Relaxed structures from a DFT study of gaseous AuH; name: gold monohydride

They can include metastable forms and fragments. An ion may have rearranged or come apart. Learned potentials proposed many of the starting structures.

The neutral form of AuH (1 Au and 1 H atoms, singlet), relaxed in ωB97X-D3(BJ):
2
pbc="F F F"
Au -0.159 -0.315 -0.688
H 0.159 0.315 0.688

The cation of AuH (1 Au and 1 H atoms, charge +1, doublet), relaxed in ωB97X-D3(BJ):
2
pbc="F F F"
Au -0.144 -0.33 -0.679
H 0.144 0.33 0.679

The anion of AuH (1 Au and 1 H atoms, charge -1, doublet), relaxed in ωB97X-D3(BJ):
2
pbc="F F F"
Au -0.154 -0.353 -0.726
H 0.154 0.353 0.726
